Relaxed surfaces of Sb2OSe2 (C2/m)

Miller indices refer to the conventional cell with roughly a = 11.6 Å, b = 4.2 Å, c = 10.7 Å, beta = 102.0°. A slab's termination, or an adsorbate's site, needn't be the most stable one. Unless it was free, the lattice is the bulk crystal's, which may come from another functional.

A (100) slab (6 O, 12 Sb and 12 Se atoms), relaxed in r2SCAN+rVV10:
30
Lattice="4.1065 0 0 0 10.5278 0 0 0 28.9455" pbc="T T F"
Se 0 7.468 7.151
Sb 2.053 5.535 7.458
Se 0 3.44 7.875
Sb 2.053 0.571 8.371
O 0 0.031 8.794
O 2.053 9.198 9.055
Sb 0 8.661 9.486
Se 2.053 5.793 10.008
Sb 0 3.692 10.421
Se 2.053 1.752 10.712
Se 2.053 8.782 12.682
Sb 0 6.852 12.98
Se 2.053 4.753 13.405
Sb 0 1.887 13.92
O 2.053 1.351 14.364
O 0 10.507 14.582
Sb 2.053 9.971 15.026
Se 0 7.106 15.54
Sb 2.053 5.007 15.966
Se 0 3.076 16.263
Se 0 10.106 18.234
Sb 2.053 8.166 18.524
Se 0 6.065 18.937
Sb 2.053 3.198 19.46
O 0 2.66 19.89
O 2.053 1.3 20.151
Sb 0 0.759 20.575
Se 2.053 8.418 21.07
Sb 0 6.323 21.487
Se 2.053 4.391 21.794

A (60-1) slab (12 O, 24 Sb and 24 Se atoms), relaxed in r2SCAN+rVV10:
60
Lattice="4.1065 0 0 2.0533 30.7541 0 0 0 28.258" pbc="T T F"
Se 2.053 7.931 7.187
Sb 4.107 6.104 7.456
Sb 4.107 11.208 9.106
Se 2.053 14.102 9.108
Sb 4.107 16.245 9.065
Se 2.053 18.194 9.112
O 4.107 9.205 9.405
O 2.053 10.595 9.449
Se 4.107 5.696 9.821
Sb 2.053 8.608 9.801
Sb 4.107 21.557 10.942
Sb 4.107 26.619 10.94
Se 2.053 24.47 10.963
Se 2.053 28.565 10.995
O 4.107 19.565 11.29
O 2.053 20.949 11.26
Se 4.107 11.947 11.606
Se 4.107 16.044 11.618
Sb 2.053 18.964 11.622
Sb 2.053 13.912 11.661
Sb 2.053 6.108 12.789
Sb 2.053 1.179 12.877
Se 4.107 4.043 12.89
Se 4.107 8.121 12.874
O 4.107 0.557 13.177
O 4.107 29.928 13.189
Se 4.107 22.296 13.452
Sb 2.053 24.259 13.51
Se 4.107 26.395 13.493
Sb 2.053 29.328 13.51
Sb 2.053 11.467 14.748
Sb 2.053 16.537 14.748
Se 4.107 14.401 14.765
Se 4.107 18.5 14.806
O 2.053 9.485 15.081
O 4.107 10.868 15.069
Se 2.053 1.92 15.384
Se 2.053 5.999 15.368
Sb 4.107 8.862 15.381
Sb 4.107 3.933 15.469
Sb 2.053 21.832 16.636
Se 4.107 24.752 16.64
Sb 2.053 26.884 16.597
Se 4.107 28.849 16.652
O 2.053 19.847 16.998
O 4.107 21.231 16.968
Se 2.053 12.231 17.263
Sb 4.107 14.177 17.318
Se 2.053 16.326 17.295
Sb 4.107 19.238 17.316
Se 2.053 4.346 18.437
Sb 4.107 1.434 18.457
O 2.053 30.201 18.809
O 2.053 0.837 18.853
Se 2.053 22.602 19.146
Sb 4.107 24.551 19.193
Se 2.053 26.694 19.15
Sb 4.107 29.587 19.152
Sb 2.053 3.938 20.802
Se 4.107 2.111 21.071
